Relaxed point defects in Ca2Sn3O8 (C2/m)

Each is one defect in a periodic cell, named by the atoms that it adds and removes. Nearby atoms may have rearranged, and its site needn't be the most stable one. Unless it was free, the lattice is the bulk crystal's, which may come from another functional.

O in place of one Ca atom (Ca9O41Sn15, charge -3, atomic moments summing to 0.9 μB), loosely relaxed in r2SCAN:
65
Lattice="-7.51 -3.1744 5.0658 2.0225 -3.1744 9.9703 -5.6808 9.5232 0.0538" pbc="T T T"
O -1.371 1.303 0.517
O -5.25 3.163 2.138
O -2.402 3.298 2.075
O -5.205 6.308 2.222
Sn -6.561 4.811 2.532
Sn -6.505 7.842 2.583
O -7.904 6.32 2.786
O -2.207 -0.013 2.966
Ca -3.81 3.071 4.113
Ca -9.651 6.321 4.322
O -6.023 -1.842 4.535
O -0.606 -1.656 4.525
O -5.981 1.76 4.531
O -5.983 4.59 4.514
Sn -1.783 -0.087 5.047
Sn -7.374 3.198 5.066
Sn -13.137 6.273 5.125
O -8.806 1.856 5.521
O -3.158 4.867 5.513
O -3.266 -1.429 5.566
O -3.27 1.286 5.601
O -8.833 4.58 5.574
Ca -5.254 -0.057 5.828
Ca -5.203 6.345 5.812
Ca -10.885 3.128 5.89
O -7.114 -3.221 7.092
O -1.406 -0.075 7.13
O -7.046 3.175 7.135
O -7.062 -0.024 7.248
O -6.982 6.327 7.314
Sn -8.428 1.467 7.541
Sn -2.696 1.593 7.544
Sn -2.716 -1.717 7.552
Sn -8.386 -1.553 7.608
Sn -8.371 4.829 7.573
O -4.018 -3.219 7.702
O -4.006 3.138 7.839
O -4.025 -0.033 7.996
O -9.685 3.153 8.007
O -3.989 6.255 7.974
O -9.018 -0.456 9.22
Ca -5.831 3.161 9.262
Ca -0.17 -0.016 9.435
O -2.195 -1.448 9.538
O -2.199 1.363 9.529
O -7.806 1.858 9.499
O -7.712 -2.105 9.63
O -7.872 4.589 9.566
Sn -3.637 -0.06 10.051
Sn -9.287 3.173 10.08
O -5.033 1.397 10.516
O -5.06 -1.377 10.619
O -5.05 4.881 10.555
Ca -7.134 -0.124 10.666
O -10.724 4.471 10.675
Ca -1.39 -3.205 10.807
O -8.859 3.109 12.158
O -3.2 -3.204 12.258
O -8.845 -0.083 12.301
Sn -4.545 -4.719 12.54
Sn -4.575 -1.691 12.542
Sn -10.163 1.458 12.566
O -5.856 -3.221 12.993
O -5.834 0.014 12.993
O -9.663 1.706 14.561

O in place of one Sn atom (Ca10O41Sn14, charge +2, atomic moments summing to 1.7 μB), loosely relaxed in r2SCAN:
65
Lattice="-7.51 -3.1744 5.0658 2.0225 -3.1744 9.9703 -5.6808 9.5232 0.0538" pbc="T T T"
O -5.302 3.169 2.12
O -5.259 6.437 2.076
O -2.242 3.043 2.538
Sn -6.567 4.887 2.458
O -7.87 6.523 2.511
Sn -6.455 7.978 2.596
O -2.221 0.019 2.967
Ca -4.015 3.151 4.145
Ca -9.455 6.4 4.147
O -6.133 4.679 4.439
O -0.446 -1.397 4.549
O -5.937 -2.033 4.612
O -6.071 1.835 4.57
O -11.585 5.22 4.658
Sn -7.502 3.24 5.04
Sn -1.845 0.034 5.073
O -12.261 6.34 5.118
O -3.281 -1.37 5.539
O -8.935 1.802 5.505
O -3.264 4.885 5.452
O -3.254 1.467 5.602
O -8.941 4.62 5.562
Ca -5.241 0.05 5.818
Ca -10.912 3.169 5.818
Ca -5.334 6.337 5.814
O -7.13 -0.062 7.072
O -1.459 0.017 7.131
O -7.123 3.178 7.098
O -7.123 6.346 7.244
O -7.051 -3.136 7.356
Sn -2.764 -1.676 7.524
Sn -8.439 1.473 7.464
Sn -2.859 4.743 7.455
Sn -8.328 -1.581 7.635
Sn -2.759 1.692 7.593
Sn -8.442 4.837 7.56
O -4.077 6.312 7.826
O -4.075 -3.186 7.891
O -4.075 -0.011 7.986
O -9.742 3.138 7.958
O -4.081 3.216 7.978
Ca -5.96 3.124 9.247
Ca -5.855 -3.165 9.348
Ca -0.277 -0.031 9.264
O -2.249 -1.432 9.531
O -7.95 1.683 9.457
O -7.907 4.51 9.548
O -7.948 -1.718 9.639
O -2.247 1.367 9.552
Sn -3.688 -0.039 10.047
Sn -9.358 3.113 10.022
O 0.481 -2.468 10.422
O -5.129 1.364 10.504
O -10.739 4.56 10.545
O -5.193 5.716 10.465
O -5.066 -1.467 10.64
Ca -1.841 -3.235 10.88
Ca -7.181 0.025 10.93
O -8.957 3.147 12.111
Sn -4.733 -4.79 12.498
O -3.34 -3.299 12.526
O -8.961 0.102 12.481
Sn -4.643 -1.684 12.62
O -5.959 -3.235 12.958
O -5.901 0.043 12.965

O in place of one Sn atom (Ca10O41Sn14, charge -2), loosely relaxed in r2SCAN:
65
Lattice="-7.51 -3.1744 5.0658 2.0225 -3.1744 9.9703 -5.6808 9.5232 0.0538" pbc="T T T"
Sn -0.033 0.037 0.08
O -5.252 3.13 2.104
O -5.22 6.265 2.319
Sn -6.597 7.817 2.531
Sn -6.563 4.784 2.567
O -7.895 6.231 2.893
O -2.501 -0.495 2.981
O -1.262 1.935 3.055
O -2.076 3.141 3.146
Ca -9.736 6.387 4.257
Ca -4.115 3.155 4.358
O -6.096 -1.756 4.525
O -0.39 -1.332 4.499
O -6.114 1.751 4.516
O -6.073 4.528 4.559
Sn -1.976 -0.067 4.866
Sn -7.534 3.154 5.065
O -3.323 1.362 5.504
O -3.255 4.975 5.505
O -3.319 -1.449 5.585
O -8.969 4.561 5.558
O -8.899 1.714 5.672
Ca -5.281 6.384 5.779
Ca -5.34 -0.015 5.882
Ca -10.993 3.219 5.895
O -1.417 0.021 6.964
O -6.988 -3.488 7.076
O -7.088 3.302 7.099
O -7.075 6.37 7.2
Sn -2.702 -1.651 7.513
Sn -2.683 1.655 7.461
Sn -2.74 4.709 7.497
Sn -8.413 4.86 7.544
O -6.604 0.493 7.586
Sn -8.251 1.494 7.634
O -4.045 3.153 7.739
O -4.055 -3.161 7.825
O -3.968 -0.002 7.946
O -4.04 6.332 7.91
O -9.688 3.135 7.995
Ca -5.948 -3.134 9.11
Ca -0.165 -0.046 9.233
Ca -5.844 3.135 9.19
O -8.186 -1.602 9.443
O -2.229 -1.39 9.498
O -2.203 1.424 9.474
O -7.919 4.635 9.522
O -7.893 1.882 9.649
Sn -3.645 0.005 9.993
Sn -9.347 3.239 10.062
O 0.504 -1.852 10.248
O -5.134 -1.375 10.504
O -5.038 1.402 10.544
O -5.072 4.842 10.502
O -10.793 4.618 10.56
Ca -7.089 0.08 10.746
Ca -1.324 -3.155 10.828
O -8.943 3.219 12.119
O -3.285 -3.171 12.168
O -8.895 0.021 12.199
Sn -4.609 -4.692 12.524
Sn -4.598 -1.678 12.488
O -5.943 -3.168 12.799
O -5.886 -0.029 12.956
O -9.731 1.787 14.514

O in place of one Sn atom (Ca10O41Sn14, charge -4), loosely relaxed in r2SCAN:
65
Lattice="-7.51 -3.1744 5.0658 2.0225 -3.1744 9.9703 -5.6808 9.5232 0.0538" pbc="T T T"
O -1.283 1.396 0.459
O -5.374 3.108 2.153
O -5.339 6.214 2.22
Sn -6.624 7.799 2.534
Sn -6.676 4.756 2.558
O -2.708 3.393 2.653
O -7.986 6.252 2.823
O -2.399 -0.354 2.966
Ca -4.112 3.163 4.293
Ca -9.687 6.389 4.304
O -6.003 -1.872 4.532
O -0.424 -1.48 4.486
O -6.109 4.574 4.519
O -6.126 1.759 4.58
Sn -1.824 0.055 4.876
Sn -7.509 3.205 5.197
Sn -13.082 6.236 5.216
O -3.29 1.388 5.547
O -3.223 -1.372 5.571
O -8.96 4.653 5.598
O -3.352 4.963 5.559
O -8.91 1.848 5.757
Ca -5.391 -0.044 5.904
Ca -5.333 6.325 5.851
Ca -10.943 3.171 6.034
O -7.898 -0.742 6.148
O -6.902 -3.612 7.077
O -1.39 0.043 7.092
O -6.98 3.603 7.1
O -7.049 6.434 7.331
Sn -2.66 -1.584 7.529
Sn -2.699 1.641 7.514
Sn -2.736 4.673 7.504
Sn -8.413 0.831 7.557
O -6.477 0.864 7.627
Sn -8.442 4.921 7.626
O -4.039 3.138 7.824
O -4.032 -3.029 7.891
O -3.978 -0.013 8.006
O -4.034 6.301 8.019
O -9.899 3.519 8.063
Ca -6.009 2.902 9.024
Ca -5.997 -3.166 9.18
Ca -0.158 0.059 9.389
O -2.218 1.409 9.536
O -8.15 1.687 9.518
O -2.148 -1.38 9.572
O -7.931 4.57 9.627
O -7.866 -1.815 9.666
Sn -9.43 3.187 10.003
Sn -3.64 -0.038 10.059
O -5.128 1.317 10.539
O -5.107 4.927 10.49
O -5.077 -1.457 10.568
Ca -7.15 -0.051 10.749
O -10.849 4.589 10.661
Ca -1.394 -3.205 10.897
O -8.97 3.158 12.096
O -8.911 -0.004 12.22
O -3.291 -3.193 12.258
Sn -4.599 -4.737 12.561
Sn -4.643 -1.694 12.575
O -5.934 -3.223 12.938
O -5.951 -0.061 13.042
O -9.661 1.689 14.515

O in place of one Sn atom (Ca10O41Sn14, charge -6), loosely relaxed in r2SCAN:
65
Lattice="-7.51 -3.1744 5.0658 2.0225 -3.1744 9.9703 -5.6808 9.5232 0.0538" pbc="T T T"
O -5.366 3.126 2.132
O -5.363 6.124 2.33
Sn -6.735 4.713 2.636
Sn -6.644 7.75 2.553
O -2.485 3.12 2.716
O -8.021 6.225 2.923
O -2.371 -0.321 2.961
Ca -4.049 3.164 4.216
Ca -9.776 6.391 4.339
O -6.018 -1.745 4.419
O -0.458 -1.465 4.527
O -6.05 1.728 4.515
O -6.117 4.489 4.548
Sn -1.835 0.081 4.873
Sn -7.467 3.075 5.288
Sn -7.478 -2.876 5.452
O -3.34 4.916 5.542
O -3.272 -1.319 5.561
O -3.26 1.455 5.558
O -9.006 4.527 5.561
O -8.728 1.57 5.768
Ca -5.359 6.278 5.849
Ca -5.353 -0.01 5.93
Ca -11.101 3.368 6.046
O -7.139 -1.193 6.779
O -1.436 0.09 7.107
O -6.892 3.801 7.067
O -12.483 5.661 7.171
O -7.133 6.491 7.263
Sn -2.724 -1.544 7.522
Sn -8.143 0.422 7.528
O -6.373 1.253 7.509
Sn -2.725 1.711 7.535
Sn -2.809 4.775 7.59
Sn -8.477 4.929 7.582
O -4.083 -3.024 7.822
O -4.054 3.192 7.875
O -4.077 6.366 7.86
O -4.014 0.056 7.995
O -9.904 3.497 8.012
Ca -6.052 2.963 9.023
Ca -6.03 -3.119 9.142
Ca -0.218 0.012 9.28
O -2.286 -1.347 9.544
O -8.108 1.598 9.513
O -2.262 1.479 9.568
O -7.944 4.536 9.569
O -7.873 -1.773 9.741
Sn -9.417 3.099 9.943
O 0.36 -1.922 10.012
Sn -3.696 0.032 10.05
O -5.122 -1.392 10.545
O -10.831 4.568 10.539
O -5.182 1.354 10.597
O -5.075 4.912 10.568
Ca -1.326 -3.193 10.794
Ca -7.193 -0.021 10.88
O -8.959 3.157 12.047
O -3.308 -3.194 12.124
O -8.938 0.08 12.342
Sn -4.629 -4.742 12.458
Sn -4.62 -1.707 12.532
O -5.952 -3.199 12.832
O -5.955 -0.123 13.071
O -9.75 1.905 14.574

O in place of one Sn atom (Ca10O41Sn14, charge +1, atomic moments summing to 0.9 μB), loosely relaxed in r2SCAN:
65
Lattice="-7.51 -3.1744 5.0658 2.0225 -3.1744 9.9703 -5.6808 9.5232 0.0538" pbc="T T T"
O -5.308 3.164 2.115
O -5.289 6.441 2.063
Sn -6.577 4.889 2.47
Sn -6.528 7.999 2.507
O -2.259 3.082 2.566
O -7.902 6.478 2.551
O -2.275 0.02 3.034
Ca -4.009 3.141 4.156
Ca -9.485 6.408 4.17
O -6.118 4.652 4.446
O -0.447 -1.406 4.488
O -5.957 -2.018 4.605
O -6.069 1.817 4.561
O -11.608 5.223 4.657
Sn -7.503 3.222 5.036
Sn -1.821 0.035 5.06
O -12.307 6.351 5.12
O -3.274 -1.363 5.546
O -8.929 1.79 5.52
O -3.244 4.879 5.453
O -3.242 1.464 5.616
O -8.938 4.608 5.554
Ca -5.242 0.04 5.83
Ca -10.922 3.169 5.829
Ca -5.326 6.351 5.773
O -7.146 -0.076 7.065
O -1.438 0.014 7.128
O -7.114 3.179 7.1
O -7.12 6.348 7.216
O -7.031 -3.141 7.368
Sn -2.76 -1.671 7.524
Sn -8.393 -1.608 7.543
Sn -8.422 1.468 7.487
Sn -2.861 4.747 7.473
Sn -2.737 1.692 7.597
Sn -8.44 4.837 7.556
O -4.095 6.317 7.79
O -4.079 -3.184 7.864
O -4.068 -0.001 7.98
O -9.737 3.138 7.961
O -4.071 3.208 7.984
Ca -5.858 -3.166 9.334
Ca -0.242 -0.117 9.316
Ca -5.926 3.223 9.298
O -2.264 -1.441 9.525
O -7.922 1.719 9.47
O -7.919 4.534 9.542
O -7.95 -1.708 9.579
O -2.226 1.354 9.554
Sn -3.688 -0.037 10.037
Sn -9.35 3.129 10.03
O 0.466 -2.401 10.539
O -5.118 1.376 10.501
O -10.749 4.56 10.544
O -5.086 -1.449 10.627
O -5.194 5.616 10.585
Ca -1.699 -3.223 10.895
Ca -7.175 0.02 10.894
O -8.961 3.154 12.116
Sn -4.73 -4.785 12.505
O -3.336 -3.296 12.476
O -8.95 0.109 12.472
Sn -4.634 -1.695 12.602
O -5.964 -3.23 12.948
O -5.893 0.03 12.958

O in place of one Sn atom (Ca10O41Sn14, charge -1, atomic moments summing to 0.9 μB), loosely relaxed in r2SCAN:
65
Lattice="-7.51 -3.1744 5.0658 2.0225 -3.1744 9.9703 -5.6808 9.5232 0.0538" pbc="T T T"
O -5.259 3.144 2.111
O -5.217 6.29 2.337
Sn -6.579 7.857 2.543
Sn -6.556 4.812 2.582
O -7.885 6.272 2.904
O -2.443 -0.384 2.975
O -2.047 3.061 3.104
Ca -9.738 6.356 4.26
Ca -4.122 3.15 4.36
O -6.072 -1.767 4.505
O -0.379 -1.306 4.516
O -6.119 1.741 4.526
O -6.076 4.525 4.574
Sn -1.975 -0.076 4.885
Sn -7.538 -3.113 5.15
Sn -7.535 3.149 5.057
O -3.314 1.361 5.5
O -3.237 4.959 5.498
O -3.322 -1.461 5.579
O -8.951 4.55 5.582
O -8.932 1.719 5.659
Ca -5.304 -0.056 5.799
Ca -5.276 6.389 5.781
Ca -11.015 3.232 5.886
O -1.445 0.024 6.969
O -6.963 -3.459 7.081
O -7.083 3.201 7.111
O -7.076 6.361 7.208
Sn -2.719 -1.655 7.518
O -6.842 0.225 7.456
Sn -2.717 1.659 7.472
Sn -2.761 4.709 7.507
Sn -8.339 1.543 7.61
Sn -8.399 4.85 7.555
O -4.083 3.155 7.734
O -4.044 -3.176 7.833
O -4.032 0.011 7.939
O -4.038 6.341 7.908
O -9.708 3.138 8.001
O -8.558 -1.159 8.109
Ca -5.911 -3.156 9.129
Ca -0.172 -0.048 9.207
Ca -5.835 3.203 9.253
O -8.151 -1.561 9.434
O -2.249 -1.378 9.49
O -2.231 1.43 9.473
O -7.892 4.601 9.523
O -7.879 1.828 9.59
Sn -3.66 0.015 9.998
Sn -9.331 3.218 10.066
O 0.521 -1.821 10.257
O -5.145 -1.361 10.509
O -5.066 4.88 10.524
O -5.056 1.419 10.557
O -10.77 4.602 10.556
Ca -1.316 -3.128 10.823
Ca -7.089 0.097 10.849
O -8.933 3.195 12.11
O -3.27 -3.172 12.17
O -8.919 0.016 12.224
Sn -4.602 -4.69 12.514
Sn -4.587 -1.681 12.485
O -5.937 -3.165 12.786
O -5.881 -0.019 12.966
O -9.746 1.791 14.519

O in place of one Sn atom (Ca10O41Sn14, charge -3, atomic moments summing to 0.9 μB), loosely relaxed in r2SCAN:
65
Lattice="-7.51 -3.1744 5.0658 2.0225 -3.1744 9.9703 -5.6808 9.5232 0.0538" pbc="T T T"
O -1.229 1.39 0.518
O -5.363 3.104 2.141
O -5.323 6.227 2.237
Sn -6.653 4.759 2.548
Sn -6.613 7.811 2.566
O -2.64 3.553 2.655
O -7.971 6.255 2.788
O -2.392 -0.352 2.984
Ca -4.058 3.169 4.243
Ca -9.658 6.385 4.29
O -0.423 -1.507 4.502
O -6.095 4.57 4.541
O -5.986 -1.884 4.552
O -6.14 1.756 4.571
Sn -1.831 0.024 4.909
Sn -7.512 3.212 5.134
Sn -13.028 6.206 5.224
O -3.313 1.37 5.54
O -3.227 -1.406 5.585
O -8.972 1.903 5.614
O -8.907 4.67 5.624
O -3.301 4.971 5.553
O -7.982 -0.606 5.849
Ca -5.297 6.338 5.841
Ca -5.376 -0.049 5.873
Ca -10.976 3.159 6.004
O -6.881 -3.62 7.09
O -1.432 0.004 7.118
O -7.131 3.268 7.174
O -7.034 6.361 7.326
Sn -2.673 -1.635 7.537
Sn -2.737 1.631 7.501
Sn -2.725 4.658 7.499
O -6.791 0.383 7.56
Sn -8.498 1.369 7.594
Sn -8.42 4.878 7.628
O -4.072 3.152 7.832
O -4.026 -3.101 7.907
O -4.023 -0.029 7.995
O -4.018 6.297 8.038
O -9.765 3.325 8.052
Ca -6.008 -3.146 9.206
Ca -5.924 3.131 9.244
Ca -0.231 0.088 9.343
O -2.255 1.416 9.519
O -2.162 -1.391 9.566
O -8.004 1.812 9.59
O -7.911 4.62 9.632
O -7.858 -1.884 9.755
Sn -3.654 -0.037 10.044
Sn -9.382 3.225 10.076
O -5.108 1.346 10.519
O -5.097 4.96 10.508
O -5.078 -1.445 10.56
Ca -7.157 -0.054 10.682
O -10.819 4.596 10.66
Ca -1.412 -3.167 10.94
O -8.957 3.175 12.137
O -8.931 -0.028 12.195
O -3.294 -3.19 12.281
Sn -4.603 -4.726 12.586
Sn -4.653 -1.693 12.561
O -5.95 -3.226 12.923
O -5.938 -0.033 13.007
O -9.634 1.665 14.508

O in place of one Sn atom (Ca10O41Sn14, charge -5, atomic moments summing to 0.9 μB), loosely relaxed in r2SCAN:
65
Lattice="-7.51 -3.1744 5.0658 2.0225 -3.1744 9.9703 -5.6808 9.5232 0.0538" pbc="T T T"
O -5.369 3.106 2.142
O -5.324 6.185 2.258
Sn -6.626 7.775 2.527
Sn -6.676 4.743 2.582
O -2.648 3.416 2.677
O -7.986 6.232 2.877
O -2.395 -0.361 2.959
Ca -4.086 3.17 4.275
Ca -9.73 6.384 4.325
O -6.02 -1.837 4.495
O -0.429 -1.483 4.494
O -6.096 4.55 4.527
O -6.099 1.754 4.56
Sn -1.825 0.052 4.864
Sn -7.501 -3.163 5.204
Sn -7.489 3.176 5.218
O -3.262 1.413 5.541
O -3.24 -1.357 5.562
O -8.978 4.609 5.583
O -3.341 4.945 5.567
O -8.854 1.778 5.755
Ca -5.387 -0.023 5.915
Ca -5.337 6.306 5.862
Ca -10.951 3.172 6.026
O -7.54 -0.799 6.485
O -6.922 -3.636 7.083
O -1.406 0.05 7.094
O -6.942 3.689 7.085
O -7.082 6.453 7.304
Sn -2.686 -1.576 7.522
Sn -2.702 1.66 7.516
Sn -2.748 4.699 7.547
Sn -8.314 0.754 7.559
O -6.383 1.077 7.631
Sn -8.46 4.927 7.61
O -4.038 3.149 7.829
O -4.065 -3.028 7.851
O -3.991 0.005 7.99
O -4.033 6.309 7.965
O -9.907 3.525 8.051
Ca -6.006 2.96 9.047
Ca -6.017 -3.163 9.164
Ca -0.174 -0.008 9.377
O -2.236 1.415 9.54
O -8.132 1.663 9.537
O -2.234 -1.381 9.556
O -7.942 4.557 9.603
O -7.869 -1.803 9.695
Sn -9.429 3.156 9.986
Sn -3.671 -0.019 10.05
O 0.454 -1.955 10.159
O -5.09 4.823 10.503
O -5.107 -1.437 10.559
O -5.143 1.331 10.562
O -10.846 4.579 10.626
Ca -1.356 -3.214 10.841
Ca -7.159 -0.042 10.801
O -8.958 3.159 12.084
O -3.295 -3.19 12.212
O -8.905 0.02 12.275
Sn -4.602 -4.735 12.527
Sn -4.635 -1.699 12.56
O -5.937 -3.215 12.915
O -5.942 -0.074 13.049
O -9.706 1.758 14.554

Ca in place of one O atom (Ca11O39Sn15, charge +2), loosely relaxed in r2SCAN:
65
Lattice="-7.51 -3.1744 5.0658 2.0225 -3.1744 9.9703 -5.6808 9.5232 0.0538" pbc="T T T"
O -1.356 1.418 0.543
O -5.197 3.211 2.059
O -5.174 6.49 2.241
Sn -6.488 4.862 2.507
Sn -6.709 7.886 2.469
O -2.203 3.199 2.76
O -7.9 6.31 2.786
O -2.231 0.021 2.872
Ca -3.966 3.206 4.236
Ca -9.69 6.323 4.243
O -0.374 -1.385 4.409
O -6 4.599 4.478
O -6.032 -1.77 4.553
O -6.03 1.817 4.558
Sn -1.975 -0.009 4.903
Sn -7.464 3.225 5.032
O -3.265 -1.451 5.489
O -3.298 1.395 5.52
O -8.901 4.604 5.53
O -3.165 4.987 5.514
O -8.888 1.802 5.556
Ca -10.891 3.106 5.645
Ca -5.299 0.017 5.843
Ca -5.234 6.246 5.826
O -1.352 -0.046 6.948
O -7.077 -3.196 7.099
O -7.131 3.266 7.107
O -7.038 0.056 7.311
O -6.872 6.411 7.291
Sn -2.713 -1.737 7.482
Sn -8.409 1.558 7.533
Sn -2.695 1.653 7.468
Sn -8.34 4.984 7.528
Sn -8.337 -1.476 7.582
O -4.029 3.178 7.753
O -3.991 -0.021 7.904
O -3.968 6.38 7.92
O -9.784 3.244 8.019
Ca -11.358 4.933 8.343
Ca -5.824 3.2 9.179
Ca -0.174 -0.024 9.276
O -2.181 1.344 9.423
O -2.223 -1.412 9.467
O -7.858 1.834 9.491
O -7.887 4.62 9.547
O -8.033 -1.724 9.601
Sn -3.656 -0.024 9.963
Sn -9.243 3.204 10.079
O -4.993 1.449 10.503
O -5.077 4.973 10.468
O -5.097 -1.388 10.601
O -10.777 4.645 10.573
Ca -1.418 -3.129 10.727
Ca -6.622 -3.067 10.782
Ca -7.079 0.158 10.808
O -8.878 3.211 12.116
O -3.178 -3.153 12.234
O -8.852 -0.001 12.285
Sn -4.464 -4.681 12.558
Sn -4.446 -1.597 12.561
Sn -10.203 1.51 12.562
O -5.833 -3.151 12.872
O -5.8 0.038 12.941
O -9.706 1.787 14.541
Sn -11.141 3.191 15.053

Ca in place of one O atom (Ca11O39Sn15, charge +4), loosely relaxed in r2SCAN:
65
Lattice="-7.51 -3.1744 5.0658 2.0225 -3.1744 9.9703 -5.6808 9.5232 0.0538" pbc="T T T"
O -5.268 3.114 2.04
Sn -1.08 1.587 2.184
O -5.139 6.414 2.385
Sn -6.568 7.842 2.524
Sn -6.338 4.812 2.664
O -2.229 0.009 2.93
O -7.839 6.308 3.045
O -2.097 3.047 3.096
Ca -4.076 3.081 4.292
O -0.352 -1.199 4.448
O -6.179 -1.823 4.53
O -6.072 1.666 4.464
O -5.998 4.484 4.627
Ca -9.879 6.286 4.604
Sn -2.022 -0.245 4.977
Sn -7.462 3.05 5.051
O -2.854 1.499 5.407
O -8.922 4.413 5.546
O -3.232 4.914 5.461
O -3.474 -1.415 5.586
O -8.848 1.565 5.629
Ca -5.303 6.363 5.801
Ca -5.471 -0.068 5.885
Ca -10.949 3.081 5.859
O -1.461 -0.119 6.997
O -7.189 -3.133 7.065
O -7.068 3.054 7.116
O -7.13 6.345 7.206
Sn -2.774 4.64 7.425
Sn -2.64 1.62 7.464
Sn -8.376 4.76 7.491
O -4.116 -3.297 7.62
Sn -2.821 -1.721 7.555
O -7.102 -0.23 7.579
Sn -8.382 1.456 7.604
O -4.029 3.079 7.636
O -4.075 0.048 7.885
O -4.061 6.279 7.875
O -9.694 3.058 7.969
Ca -0.236 -0.027 9.078
Ca -5.768 3.167 9.118
Ca -5.7 -3.302 9.169
O -2.23 1.371 9.439
O -2.409 -1.435 9.505
O -7.924 4.505 9.474
O -7.85 1.725 9.634
Sn -3.711 6.236 9.909
Sn -3.783 0.051 9.968
Sn -9.389 3.165 10.009
Ca -7.648 -0.482 10.106
O 0.469 -1.861 10.271
O -5.321 -1.324 10.434
O -5.111 4.876 10.546
O -10.773 4.533 10.582
Ca -1.562 -3.243 10.68
O -5.047 1.548 10.669
Ca -7.124 1.684 11.878
O -3.311 -3.18 12.116
O -8.796 0.026 12.132
O -8.903 3.127 12.114
Sn -4.655 -1.665 12.422
Sn -4.597 -4.694 12.509
O -5.958 -3.193 12.738
O -5.825 0.055 12.984
O -9.781 1.668 14.497

Ca in place of one O atom (Ca11O39Sn15, charge -2), loosely relaxed in r2SCAN:
65
Lattice="-7.51 -3.1744 5.0658 2.0225 -3.1744 9.9703 -5.6808 9.5232 0.0538" pbc="T T T"
O -5.298 3.077 2.007
O -5.159 6.037 2.084
Sn -6.446 7.769 2.391
Sn -6.603 4.756 2.463
O -2.233 3.24 2.674
O -7.878 6.273 2.761
O -2.501 0.067 2.875
Ca -3.992 3.169 4.148
Ca -9.651 6.372 4.193
O -5.813 -1.711 4.405
O -6.025 1.806 4.494
O -6.05 4.525 4.451
Sn -2 0.002 4.774
O -0.506 -1.415 4.892
Sn -7.484 3.175 5.01
Sn -12.958 6.302 5.256
O -3.279 4.988 5.44
O -3.284 -1.39 5.528
O -3.332 1.399 5.521
O -8.97 1.864 5.526
O -8.86 4.628 5.499
Ca -10.97 3.181 5.735
Ca -5.299 0.017 5.777
Ca -5.326 6.222 5.81
O -7.122 3.27 7.074
O -1.43 0.027 7.179
O -7.001 0.349 7.185
O -7.048 6.362 7.293
Sn -2.687 -1.632 7.45
Sn -8.3 -1.446 7.384
Sn -2.731 4.691 7.429
Sn -8.467 1.612 7.526
Sn -2.762 1.656 7.471
Sn -8.416 4.88 7.484
O -4.074 -3.134 7.625
O -4.093 3.183 7.727
O -4.091 -0.045 7.892
O -9.792 3.277 7.921
O -3.944 6.348 7.95
Ca -6.055 -3.134 8.545
Ca -5.89 3.161 9.184
Ca -0.308 0.006 9.408
O -2.327 -1.452 9.463
O -2.335 1.375 9.466
O -8.001 1.878 9.502
O -8.012 4.65 9.468
O -7.986 -1.81 9.901
Sn -3.76 -0.086 9.935
Sn -9.429 3.288 9.991
O 0.516 -1.77 10.332
O -5.166 1.3 10.448
O -5.15 4.855 10.377
O -5.218 -1.536 10.527
O -10.903 4.669 10.613
Ca -1.316 -3.207 10.696
Ca -7.204 0.111 10.736
Ca -6.908 -3.193 11.218
O -3.267 -3.186 12.042
O -8.908 3.193 11.984
O -8.949 -0.029 12.149
Sn -4.482 -4.73 12.541
Sn -4.498 -1.687 12.511
O -5.88 -0.062 12.908
O -5.817 -3.18 13.096
O -9.489 1.69 14.324

Ca in place of one O atom (Ca11O39Sn15, charge +3, atomic moments summing to 0.6 μB), loosely relaxed in r2SCAN:
65
Lattice="-7.51 -3.1744 5.0658 2.0225 -3.1744 9.9703 -5.6808 9.5232 0.0538" pbc="T T T"
O -1.358 1.416 0.544
O -5.194 3.21 2.058
O -5.182 6.482 2.249
Sn -6.493 4.853 2.513
Sn -6.724 7.879 2.467
O -2.202 3.196 2.754
O -7.908 6.301 2.783
O -2.241 0.016 2.868
Ca -3.968 3.201 4.235
Ca -9.694 6.323 4.244
O -0.387 -1.39 4.415
O -6.016 4.599 4.491
O -6.032 -1.776 4.554
O -6.025 1.808 4.55
Sn -1.972 0.005 4.885
Sn -7.458 3.206 5.018
O -3.248 -1.463 5.525
O -3.296 1.388 5.524
O -3.186 4.997 5.505
O -8.889 1.818 5.571
Ca -10.912 3.101 5.642
O -8.897 4.617 5.577
Ca -5.301 0.015 5.839
Ca -5.25 6.244 5.835
O -1.309 -0.018 6.939
O -7.08 -3.206 7.101
O -7.077 3.219 7.098
O -7.025 0.043 7.316
O -6.978 6.392 7.294
Sn -2.609 -1.608 7.467
Sn -8.394 1.532 7.538
Sn -2.693 1.684 7.462
Sn -8.276 4.855 7.525
Sn -8.331 -1.483 7.577
O -4.035 3.187 7.758
O -3.972 -0.028 7.897
O -3.994 6.381 7.921
O -9.761 3.289 8.003
Ca -11.39 4.909 8.349
Ca -5.8 3.179 9.205
Ca -0.14 0 9.3
O -2.176 1.334 9.41
O -2.23 -1.428 9.451
O -7.866 1.857 9.489
O -7.921 4.653 9.53
O -8.034 -1.72 9.593
Sn -3.657 -0.018 9.967
Sn -9.26 3.209 10.088
O -4.993 1.446 10.507
O -5.089 4.973 10.468
O -5.087 -1.384 10.595
O -10.791 4.64 10.57
Ca -1.418 -3.124 10.738
Ca -6.61 -3.053 10.768
Ca -7.085 0.164 10.806
O -8.889 3.217 12.116
O -3.182 -3.161 12.228
O -8.854 0.019 12.28
Sn -4.476 -4.679 12.563
Sn -4.44 -1.601 12.556
Sn -10.212 1.522 12.556
O -5.836 -3.146 12.867
O -5.808 0.036 12.943
O -9.71 1.788 14.537
Sn -11.145 3.187 15.055
